Relaxed structures from a DFT study of the Σ41 (443)[1-10] symmetric tilt grain boundary in CsCl-type RhAl

They can include metastable forms and reference structures, such as a clean host or a free molecule. Learned potentials proposed many of the starting structures, and made any amorphous part.

One form of the boundary (52 Al and 52 Rh atoms), relaxed in r2SCAN:
104
Lattice="4.2123 0 0 -2.1061 13.4859 0 0 0 25.2032" pbc="T T T"
Al 1.053 5.538 0.176
Rh 1.053 0.602 0.333
Al -1.053 9.161 0.701
Rh 3.159 4.228 0.812
Al 1.053 12.781 1.041
Rh 1.053 7.865 1.37
Al 1.053 2.926 1.493
Rh -1.053 11.469 1.824
Al 3.159 6.536 2.042
Rh 3.159 1.603 2.099
Al 1.053 10.136 2.564
Rh 1.053 5.217 2.661
Al 1.053 0.313 2.934
Al 3.159 3.921 3.331
Rh -1.053 8.821 3.251
Rh 1.053 12.49 3.623
Rh 1.053 2.615 3.994
Al 1.053 7.447 4.025
Al -1.053 11.176 4.418
Al 3.159 1.333 4.509
Rh 3.159 6.141 4.479
Rh 1.053 9.789 5.048
Rh 1.053 0.11 5.601
Rh 3.159 3.509 5.779
Al 1.053 4.915 5.829
Al -1.053 8.443 5.885
Al 1.053 12.06 6.181
Rh -1.053 10.931 6.891
Al 3.159 1.219 6.966
Rh 3.159 6.054 7.144
Rh 1.053 2.429 7.507
Al 1.053 7.355 7.688
Al 3.159 3.748 8.23
Al -1.053 13.363 8.33
Rh -1.053 8.657 8.437
Al 1.053 10.186 8.489
Rh 1.053 5.014 8.908
Rh 3.159 1.366 9.344
Al 3.159 6.349 9.584
Rh -1.053 11.206 9.71
Al 1.053 2.689 9.983
Rh 1.053 7.631 10.268
Al 1.053 12.504 10.293
Rh 3.159 4.011 10.765
Al -1.053 8.947 10.895
Rh 1.053 0.369 11.08
Al 1.053 5.339 11.401
Rh 1.053 10.244 11.57
Al 3.159 1.686 11.854
Rh 3.159 6.627 12.125
Al -1.053 11.557 12.185
Rh 1.053 3.005 12.568
Al 1.053 7.948 12.777
Rh 1.053 12.884 12.934
Al 3.159 4.325 13.303
Rh -1.053 9.258 13.414
Al 1.053 0.705 13.643
Rh 1.053 5.621 13.972
Al 1.053 10.559 14.095
Rh 3.159 2.017 14.425
Al -1.053 6.95 14.644
Rh -1.053 11.883 14.7
Al 1.053 3.35 15.166
Rh 1.053 8.269 15.263
Al 1.053 13.173 15.536
Rh 3.159 4.664 15.852
Al -1.053 9.564 15.933
Rh 1.053 0.995 16.225
Al 1.053 6.039 16.627
Rh 1.053 10.871 16.596
Al 3.159 2.31 17.02
Rh -1.053 7.345 17.081
Al -1.053 12.153 17.11
Rh 1.053 3.697 17.65
Rh 1.053 13.376 18.203
Al 1.053 8.571 18.43
Rh -1.053 9.977 18.381
Al 3.159 5.043 18.487
Al 1.053 1.426 18.782
Rh 3.159 2.555 19.493
Al -1.053 12.267 19.567
Rh -1.053 7.432 19.746
Rh 1.053 11.057 20.108
Al 1.053 6.131 20.289
Al -1.053 9.738 20.832
Al 3.159 0.123 20.932
Rh 3.159 4.829 21.038
Al 1.053 3.3 21.09
Rh 1.053 8.472 21.51
Rh -1.053 12.119 21.946
Al -1.053 7.137 22.186
Rh 3.159 2.28 22.312
Al 1.053 10.797 22.585
Al 1.053 0.982 22.895
Rh 1.053 5.855 22.87
Rh -1.053 9.475 23.366
Al 3.159 4.539 23.497
Rh 1.053 13.117 23.682
Al 1.053 8.147 24.003
Rh 1.053 3.242 24.171
Al -1.053 11.8 24.455
Rh -1.053 6.859 24.726
Al 3.159 1.929 24.787
Rh 1.053 10.481 25.17

One form of the boundary (52 Al and 52 Rh atoms), relaxed in r2SCAN:
104
Lattice="4.2123 0 0 -2.1061 13.4859 0 0 0 25.0739" pbc="T T T"
Rh 2.106 9.779 0.062
Al 2.106 4.859 0.457
Rh 0 13.397 0.544
Al 0 8.467 0.77
Rh 0 3.557 1.124
Al 2.106 12.095 1.234
Rh 2.106 7.15 1.537
Al 2.106 2.233 1.79
Rh 0 10.77 1.879
Al 0 5.828 2.312
Rh 0 0.926 2.41
Al 2.106 9.476 2.647
Rh 2.106 4.529 3.015
Al 0 13.097 3.069
Rh 0 8.159 3.285
Rh 2.106 11.782 3.724
Al 0 3.203 3.769
Al 2.106 6.843 4.191
Rh 2.106 1.913 4.297
Al 0 10.499 4.412
Rh 0 5.507 4.883
Al 0 0.584 5.022
Rh 2.106 9.211 5.145
Rh 0 12.778 5.495
Al 2.106 4.193 5.595
Al 0 7.89 5.681
Al 2.106 1.575 6.799
Al 2.106 11.641 6.838
Rh 2.106 6.702 6.893
Rh 0 10.225 6.851
Rh 0 3.138 7.366
Al 0 8.001 8.082
Al 2.106 4.44 8.217
Rh 0 12.854 8.163
Al 0 0.723 8.561
Rh 2.106 9.312 8.585
Rh 0 5.701 8.95
Rh 2.106 2.075 9.307
Al 0 10.612 9.287
Al 2.106 7.004 9.609
Rh 2.106 11.923 9.946
Al 0 3.37 9.956
Rh 0 8.311 10.479
Al 0 13.247 10.571
Rh 2.106 4.687 10.765
Al 2.106 9.629 11.081
Rh 0 1.099 11.2
Al 0 5.994 11.485
Rh 0 10.924 11.815
Al 2.106 2.391 11.878
Rh 2.106 7.313 12.242
Al 2.106 12.253 12.424
Rh 0 3.706 12.599
Al 0 8.627 12.994
Rh 2.106 0.089 13.081
Al 2.106 5.019 13.307
Rh 2.106 9.929 13.661
Al 0 1.391 13.771
Rh 0 6.336 14.074
Al 0 11.253 14.327
Rh 2.106 2.716 14.416
Al 2.106 7.658 14.849
Rh 2.106 12.56 14.947
Al 0 4.01 15.183
Al 2.106 0.389 15.606
Rh 0 8.957 15.552
Rh 2.106 5.327 15.822
Rh 0 1.704 16.261
Al 2.106 10.282 16.306
Al 0 6.643 16.728
Rh 0 11.572 16.834
Al 2.106 2.987 16.949
Rh 2.106 7.979 17.42
Al 2.106 12.902 17.559
Rh 0 4.275 17.682
Rh 2.106 0.707 18.031
Al 0 9.293 18.132
Al 2.106 5.596 18.218
Al 0 11.911 19.336
Al 0 1.845 19.375
Rh 2.106 3.261 19.388
Rh 0 6.784 19.43
Rh 2.106 10.348 19.903
Al 2.106 5.484 20.619
Rh 2.106 0.632 20.7
Al 0 9.046 20.754
Rh 0 4.174 21.122
Al 2.106 12.763 21.097
Rh 2.106 7.785 21.487
Al 2.106 2.874 21.824
Rh 0 11.411 21.844
Al 0 6.482 22.146
Rh 0 1.563 22.483
Al 2.106 10.116 22.493
Rh 2.106 5.175 23.016
Al 2.106 0.239 23.108
Rh 0 8.799 23.302
Al 0 3.857 23.618
Rh 2.106 12.387 23.737
Al 2.106 7.492 24.022
Rh 2.106 2.562 24.352
Al 0 11.095 24.415
Rh 0 6.173 24.779
Al 0 1.233 24.961

One form of the boundary (102 Al and 102 Rh atoms), relaxed in r2SCAN:
204
Lattice="8.4246 0 0 2.1061 13.4859 0 0 0 24.652" pbc="T T T"
Rh 2.106 12.224 0.137
Rh 6.318 12.224 0.135
Al 2.106 7.296 0.432
Al 6.318 7.296 0.432
Rh 2.105 2.366 0.599
Rh 6.319 2.367 0.599
Al 4.211 10.907 0.825
Al 8.425 10.909 0.826
Rh 4.208 6.001 1.111
Rh 8.428 5.996 1.12
Al 4.212 1.075 1.302
Al 8.424 1.069 1.32
Rh 2.105 9.602 1.568
Rh 6.319 9.602 1.573
Al 2.107 4.678 1.801
Al 6.316 4.676 1.8
Rh 4.209 13.233 1.92
Rh 8.427 13.234 1.921
Al 4.212 8.257 2.305
Al 8.424 8.257 2.305
Rh 4.212 3.37 2.417
Rh 8.424 3.358 2.437
Al 2.106 11.948 2.748
Al 6.318 11.955 2.723
Rh 6.318 6.94 2.999
Rh 2.105 6.951 3.01
Al 2.109 2.068 3.147
Al 6.315 2.075 3.15
Rh 4.2 10.63 3.346
Rh 8.436 10.631 3.346
Rh 4.212 0.793 3.797
Rh 8.423 0.764 3.825
Al 4.214 5.577 3.786
Al 8.422 5.577 3.793
Al 6.317 9.264 4.135
Al 2.106 9.287 4.162
Rh 2.106 4.277 4.277
Rh 6.318 4.288 4.279
Al 4.206 12.966 4.348
Al 8.429 12.967 4.349
Rh 4.182 7.926 4.788
Rh 8.453 7.927 4.786
Rh 6.317 11.8 5.289
Rh 2.105 11.672 5.431
Rh 2.104 1.662 5.619
Rh 6.321 1.665 5.617
Al 4.21 3.092 5.658
Al 8.426 3.098 5.669
Al 2.106 6.527 5.666
Al 6.317 6.61 5.704
Al 4.322 10.215 5.721
Al 8.313 10.216 5.72
Rh 6.318 9.055 6.621
Al 4.213 12.81 6.846
Al 8.424 12.811 6.846
Rh 2.108 4.258 6.992
Rh 6.317 4.258 6.983
Al 2.108 9.086 7.099
Rh 4.213 0.63 7.366
Rh 8.424 0.652 7.369
Al 4.215 5.557 7.54
Al 8.422 5.556 7.542
Rh 4.151 10.495 8.028
Rh 8.487 10.496 8.027
Al 2.11 1.96 8.079
Al 6.315 1.965 8.077
Rh 6.318 6.826 8.334
Rh 2.106 6.859 8.3
Al 6.318 11.719 8.348
Al 2.107 11.83 8.472
Rh 4.212 3.252 8.793
Rh 8.425 3.253 8.793
Al 4.252 8.144 8.862
Al 8.385 8.144 8.861
Rh 4.215 13.126 9.28
Rh 8.422 13.126 9.28
Al 2.106 4.568 9.471
Al 6.319 4.571 9.466
Rh 2.107 9.437 9.73
Rh 6.318 9.459 9.693
Al 4.213 0.94 9.873
Al 8.424 0.947 9.883
Rh 4.206 5.868 10.197
Rh 8.431 5.868 10.196
Al 4.215 10.774 10.45
Al 8.423 10.774 10.449
Rh 2.108 2.254 10.637
Rh 6.317 2.257 10.636
Al 2.106 7.177 10.857
Al 6.319 7.182 10.852
Rh 2.106 12.11 11.088
Rh 6.319 12.111 11.068
Al 4.213 3.574 11.307
Al 8.425 3.573 11.307
Rh 4.213 8.47 11.576
Rh 8.425 8.471 11.572
Al 4.214 13.425 11.761
Al 8.423 13.426 11.76
Rh 2.106 4.877 12.047
Rh 6.319 4.876 12.046
Al 6.32 9.785 12.231
Al 2.106 9.785 12.26
Rh 4.213 1.262 12.461
Rh 8.425 1.262 12.463
Al 4.213 6.19 12.757
Al 8.425 6.19 12.758
Rh 4.211 11.119 12.925
Rh 8.426 11.119 12.925
Al 2.105 2.577 13.152
Al 6.32 2.579 13.151
Rh 2.103 7.49 13.446
Rh 6.323 7.485 13.437
Al 2.107 12.417 13.646
Al 6.318 12.411 13.628
Rh 4.212 3.884 13.899
Rh 8.426 3.884 13.894
Al 4.214 8.81 14.126
Al 8.423 8.807 14.127
Rh 2.103 0.252 14.247
Rh 6.322 0.253 14.246
Al 2.106 5.229 14.631
Al 6.319 5.229 14.631
Rh 6.319 10.116 14.743
Rh 2.107 10.128 14.763
Al 4.213 1.531 15.049
Al 8.425 1.538 15.074
Rh 4.213 6.546 15.325
Rh 8.425 6.535 15.336
Al 4.216 11.411 15.476
Al 8.422 11.418 15.473
Rh 2.095 2.855 15.672
Rh 6.33 2.856 15.672
Al 2.109 7.909 16.119
Al 6.316 7.909 16.112
Rh 6.319 12.693 16.123
Rh 2.107 12.722 16.151
Al 4.213 4.222 16.461
Al 8.425 4.199 16.488
Rh 4.213 9.198 16.605
Rh 8.425 9.209 16.603
Al 2.102 0.519 16.674
Al 6.325 0.52 16.674
Rh 2.078 5.559 17.112
Rh 6.349 5.56 17.114
Rh 4.213 1.686 17.615
Rh 8.426 1.814 17.757
Rh 4.21 11.821 17.943
Rh 8.427 11.824 17.945
Al 2.218 3.27 18.046
Al 6.208 3.271 18.047
Al 4.214 6.876 18.03
Al 8.424 6.959 17.992
Al 2.104 10.388 17.995
Al 6.32 10.394 17.984
Rh 4.212 4.431 18.947
Al 2.107 0.675 19.172
Al 6.317 0.676 19.172
Rh 4.214 9.228 19.309
Rh 8.423 9.228 19.318
Al 8.423 4.4 19.425
Rh 2.106 12.834 19.695
Rh 6.318 12.856 19.692
Al 2.109 7.93 19.868
Al 6.316 7.929 19.866
Rh 2.044 2.99 20.353
Rh 6.38 2.99 20.354
Al 4.216 11.521 20.403
Al 8.421 11.526 20.405
Rh 8.425 6.627 20.626
Al 4.212 1.767 20.674
Rh 4.213 6.66 20.66
Al 8.424 1.656 20.798
Rh 2.106 10.233 21.119
Rh 6.319 10.234 21.119
Al 2.146 5.342 21.187
Al 6.279 5.342 21.188
Rh 2.109 0.36 21.606
Rh 6.315 0.36 21.606
Al 4.212 8.915 21.792
Al 8.425 8.918 21.797
Rh 4.213 4.027 22.019
Rh 8.424 4.049 22.056
Al 2.107 12.538 22.209
Al 6.317 12.546 22.199
Rh 2.099 7.618 22.522
Rh 6.325 7.618 22.523
Al 2.108 2.712 22.775
Al 6.316 2.712 22.776
Rh 4.214 11.229 22.962
Rh 8.423 11.231 22.963
Al 4.212 6.304 23.178
Al 8.425 6.309 23.183
Rh 4.212 1.375 23.394
Rh 8.424 1.376 23.414
Al 2.106 9.913 23.633
Al 6.318 9.912 23.633
Rh 2.106 5.014 23.898
Rh 6.318 5.016 23.902
Al 2.107 0.06 24.086
Al 6.317 0.061 24.087
Rh 4.212 8.61 24.372
Rh 8.425 8.609 24.373
Al 4.211 3.701 24.557
Al 8.425 3.701 24.586

One form of the boundary (58 Al and 58 Rh atoms), relaxed in r2SCAN:
116
Lattice="4.2123 0 0 -2.1061 13.4859 0 0 0 27.8516" pbc="T T T"
Al 0 1.145 0.089
Rh 2.106 9.723 0.221
Al 2.106 4.761 0.489
Rh 0 13.33 0.763
Al 0 8.419 0.922
Rh 0 3.457 1.227
Al 2.106 12.016 1.449
Rh 2.106 7.084 1.523
Al 2.106 2.127 1.942
Rh 0 10.714 2.12
Al 0 5.77 2.356
Rh 0 0.818 2.621
Al 2.106 9.417 2.765
Rh 2.106 4.452 3.039
Rh 0 8.086 3.412
Al 0 12.965 3.385
Al 0 3.171 3.824
Al 2.106 6.784 3.916
Rh 2.106 11.675 3.999
Rh 2.106 1.807 4.434
Rh 0 5.537 4.981
Al 0 10.281 4.96
Al 0 0.559 5.22
Rh 2.106 8.94 5.21
Al 2.106 4.001 5.627
Rh 0 12.714 5.911
Rh 0 2.877 6.308
Al 2.106 6.605 6.353
Al 2.106 11.468 6.473
Rh 0 7.829 6.871
Rh 0 0.366 7.712
Al 0 5.254 7.714
Al 2.106 9.048 7.652
Al 2.106 1.813 7.789
Rh 0 10.507 8.107
Rh 2.106 6.72 8.718
Al 2.106 11.732 9.021
Rh 0 3.045 9.075
Al 0 8.097 9.314
Al 2.106 4.331 9.611
Rh 0 13.033 9.59
Rh 2.106 9.412 10.09
Al 0 0.832 10.224
Rh 0 5.72 10.423
Al 0 10.743 10.689
Rh 2.106 2.127 10.963
Al 2.106 7.048 11.182
Rh 2.106 12.016 11.492
Al 0 3.429 11.569
Rh 0 8.398 11.867
Al 0 13.337 12.098
Rh 2.106 4.753 12.293
Al 2.106 9.713 12.61
Rh 0 1.137 12.828
Al 0 6.059 12.936
Rh 0 11.023 13.298
Al 2.106 2.452 13.481
Rh 2.106 7.4 13.699
Al 2.106 12.341 14.015
Rh 0 3.763 14.147
Al 0 8.724 14.415
Rh 2.106 0.156 14.689
Al 2.106 5.067 14.848
Rh 2.106 10.029 15.153
Al 0 1.47 15.375
Rh 0 6.402 15.449
Al 0 11.359 15.868
Rh 2.106 2.772 16.046
Al 2.106 7.716 16.282
Rh 2.106 12.668 16.546
Al 0 4.069 16.691
Rh 0 9.033 16.965
Al 2.106 0.521 17.311
Rh 2.106 5.4 17.337
Al 2.106 10.315 17.75
Al 0 6.702 17.842
Rh 0 1.811 17.925
Rh 0 11.678 18.36
Al 2.106 3.205 18.886
Rh 2.106 7.949 18.907
Rh 0 4.546 19.135
Al 2.106 12.927 19.146
Al 0 9.484 19.552
Rh 2.106 0.772 19.837
Rh 2.106 10.609 20.234
Al 0 6.881 20.279
Al 0 2.018 20.399
Rh 2.106 5.657 20.797
Al 0 4.438 21.578
Al 2.106 8.232 21.639
Rh 2.106 13.12 21.638
Al 0 11.673 21.715
Rh 2.106 2.979 22.033
Rh 0 6.766 22.643
Al 0 1.754 22.947
Rh 2.106 10.441 23
Al 2.106 5.389 23.24
Rh 2.106 0.453 23.515
Al 0 9.155 23.537
Rh 0 4.074 24.016
Al 2.106 12.654 24.15
Rh 2.106 7.766 24.349
Al 2.106 2.743 24.615
Rh 0 11.358 24.889
Al 0 6.438 25.107
Rh 0 1.47 25.418
Al 2.106 10.056 25.495
Rh 2.106 5.088 25.793
Al 2.106 0.149 26.023
Rh 0 8.733 26.219
Al 0 3.773 26.536
Rh 2.106 12.349 26.754
Al 2.106 7.427 26.862
Rh 2.106 2.463 27.224
Al 0 11.034 27.406
Rh 0 6.086 27.624

The cleaved cell (52 Al and 52 Rh atoms), relaxed in r2SCAN:
104
Lattice="4.2123 0 0 -2.1061 13.4859 0 0 0 38.2032" pbc="T T F"
Rh 3.18 5.974 6.764
Rh 1.074 2.372 7.211
Al 1.074 7.237 7.258
Al 3.18 3.651 7.686
Rh -1.032 8.598 8.019
Al 1.074 0.077 8.163
Rh 1.074 4.976 8.493
Al 1.074 9.975 8.501
Rh 3.18 1.345 8.913
Al 3.18 6.293 9.125
Rh -1.032 11.24 9.29
Al 1.074 2.685 9.581
Rh 1.074 7.62 9.839
Al 1.074 12.519 9.847
Rh 3.18 4.006 10.344
Al -1.032 8.934 10.444
Rh 1.074 0.36 10.721
Al 1.074 5.31 10.966
Rh 1.074 10.236 11.16
Al 3.18 1.678 11.395
Rh -1.032 6.63 11.686
Al -1.032 11.545 11.766
Rh 1.074 2.99 12.159
Al 1.074 7.937 12.353
Rh 1.074 12.871 12.526
Al 3.18 4.317 12.862
Rh -1.032 9.255 12.987
Al 1.074 0.702 13.251
Rh 1.074 5.612 13.541
Al 1.074 10.552 13.69
Rh 3.18 2.011 14.005
Al -1.032 6.942 14.207
Rh -1.032 11.876 14.288
Al 1.074 3.344 14.745
Rh 1.074 8.259 14.843
Al 1.074 13.169 15.119
Rh 3.18 4.658 15.426
Al -1.032 9.555 15.507
Rh 1.074 0.993 15.817
Al 1.074 6.025 16.192
Rh 1.074 10.865 16.181
Al 3.18 2.307 16.599
Rh -1.032 7.333 16.655
Al -1.032 12.147 16.691
Rh 1.074 3.693 17.235
Rh 1.074 13.372 17.788
Al 1.074 8.564 17.991
Rh -1.032 9.966 17.956
Al 3.18 5.041 18.064
Al 1.074 1.424 18.373
Rh 3.18 2.55 19.078
Al -1.032 12.263 19.143
Rh -1.032 7.421 19.318
Rh 1.074 11.055 19.682
Al 1.074 6.12 19.87
Al -1.032 9.732 20.399
Al 3.18 0.126 20.517
Rh 3.18 4.819 20.621
Al 1.074 3.295 20.69
Rh 1.074 8.463 21.075
Rh -1.032 12.123 21.517
Al -1.032 7.126 21.761
Rh 3.18 2.28 21.914
Al 1.074 10.797 22.152
Rh 1.074 5.844 22.449
Al 1.074 0.981 22.491
Rh -1.032 9.466 22.92
Al 3.18 4.533 23.094
Rh 1.074 13.126 23.261
Al 1.074 8.138 23.568
Rh 1.074 3.24 23.768
Al -1.032 11.802 24.015
Rh -1.032 6.845 24.303
Al 3.18 1.93 24.424
Rh 1.074 10.474 24.714
Al 1.074 5.531 24.963
Rh 1.074 0.609 25.13
Al -1.032 9.151 25.438
Rh 3.18 4.233 25.635
Al 1.074 12.795 25.822
Rh 1.074 7.838 26.128
Al 1.074 2.919 26.28
Rh -1.032 11.465 26.538
Al 3.18 6.522 26.862
Rh 3.18 1.614 26.98
Al 1.074 10.148 27.294
Rh 1.074 5.206 27.487
Al 1.074 0.295 27.704
Rh -1.032 8.824 27.938
Al 3.18 3.911 28.188
Rh 1.074 12.488 28.341
Rh 1.074 2.589 28.792
Al 1.074 7.506 28.814
Al -1.032 11.147 29.09
Rh 3.18 6.228 29.35
Al 3.18 1.257 29.661
Rh 1.074 9.808 29.763
Al 1.074 4.99 30.162
Rh -1.032 13.483 30.191
Al -1.032 8.531 30.51
Rh 3.18 3.572 30.605
Al 1.074 12.13 30.998
Al 1.074 2.262 31.251
Rh -1.032 10.845 31.44

The cleaved cell (52 Al and 52 Rh atoms), relaxed in r2SCAN:
104
Lattice="4.2123 0 0 -2.1061 13.4859 0 0 0 38.2032" pbc="T T F"
Al 3.16 1.366 6.597
Rh 3.16 6.063 6.889
Rh 1.054 2.28 7.294
Al 1.054 7.265 7.413
Al 3.16 3.783 7.83
Rh -1.052 8.626 8.195
Al 1.054 0.005 8.323
Rh 1.054 4.947 8.618
Al 1.054 9.988 8.654
Rh 3.16 1.363 9.097
Al 3.16 6.309 9.269
Rh -1.052 11.246 9.451
Al 1.054 2.694 9.747
Rh 1.054 7.613 9.994
Al 1.054 12.5 10.03
Rh 3.16 3.995 10.486
Al -1.052 8.932 10.613
Rh 1.054 0.372 10.867
Al 1.054 5.311 11.112
Rh 1.054 10.232 11.323
Al 3.16 1.69 11.606
Rh 3.16 6.62 11.837
Al -1.052 11.547 11.929
Rh 1.054 2.997 12.318
Al 1.054 7.933 12.514
Rh 1.054 12.88 12.686
Al 3.16 4.323 13.023
Rh -1.052 9.251 13.147
Al 1.054 0.706 13.417
Rh 1.054 5.615 13.699
Al 1.054 10.552 13.852
Rh 3.16 2.018 14.177
Al -1.052 6.944 14.37
Rh -1.052 11.879 14.447
Al 1.054 3.351 14.91
Rh 1.054 8.26 15.002
Al 1.054 13.173 15.284
Rh 3.16 4.665 15.587
Al -1.052 9.558 15.669
Rh 1.054 0.998 15.98
Rh 1.054 10.87 16.341
Al 1.054 6.033 16.36
Al 3.16 2.314 16.77
Rh -1.052 7.339 16.818
Al -1.052 12.151 16.851
Rh 1.054 3.7 17.393
Rh 1.054 13.381 17.946
Rh -1.052 9.975 18.117
Al 3.16 5.046 18.23
Al 1.054 8.573 18.153
Al 1.054 1.436 18.538
Rh 3.16 2.56 19.247
Al -1.052 12.277 19.303
Rh -1.052 7.432 19.482
Rh 1.054 11.068 19.842
Al 1.054 6.129 20.029
Al -1.052 9.746 20.56
Al 3.16 0.144 20.679
Rh 3.16 4.831 20.785
Al 1.054 3.308 20.859
Rh 1.054 8.476 21.232
Rh -1.052 12.138 21.677
Al -1.052 7.138 21.924
Rh 3.16 2.298 22.079
Al 1.054 10.812 22.31
Rh 1.054 5.854 22.607
Al 1.054 0.998 22.654
Rh -1.052 9.483 23.078
Al 3.16 4.544 23.263
Rh 1.054 13.142 23.418
Al 1.054 8.152 23.724
Rh 1.054 3.249 23.947
Al -1.052 11.819 24.174
Rh -1.052 6.86 24.459
Al 3.16 1.946 24.59
Rh 1.054 10.493 24.872
Al 1.054 5.54 25.117
Rh 1.054 0.62 25.286
Al -1.052 9.17 25.593
Rh 3.16 4.245 25.802
Al 1.054 12.812 25.98
Rh 1.054 7.857 26.279
Al 1.054 2.927 26.494
Rh -1.052 11.488 26.703
Al 3.16 6.538 27.007
Rh 3.16 1.616 27.126
Al 1.054 10.166 27.447
Rh 1.054 5.23 27.634
Al 1.054 0.327 27.87
Rh -1.052 8.845 28.091
Al 3.16 3.901 28.356
Rh 1.054 12.508 28.509
Rh 1.054 2.582 29
Al 1.054 7.508 28.954
Al -1.052 11.176 29.25
Rh 3.16 6.253 29.482
Al 3.16 1.337 29.802
Rh 1.054 9.806 29.909
Al 1.054 4.898 30.247
Rh -1.052 13.465 30.323
Al -1.052 8.54 30.646
Rh 3.16 3.657 30.731
Al 1.054 12.085 31.111
Rh -1.052 10.829 31.607
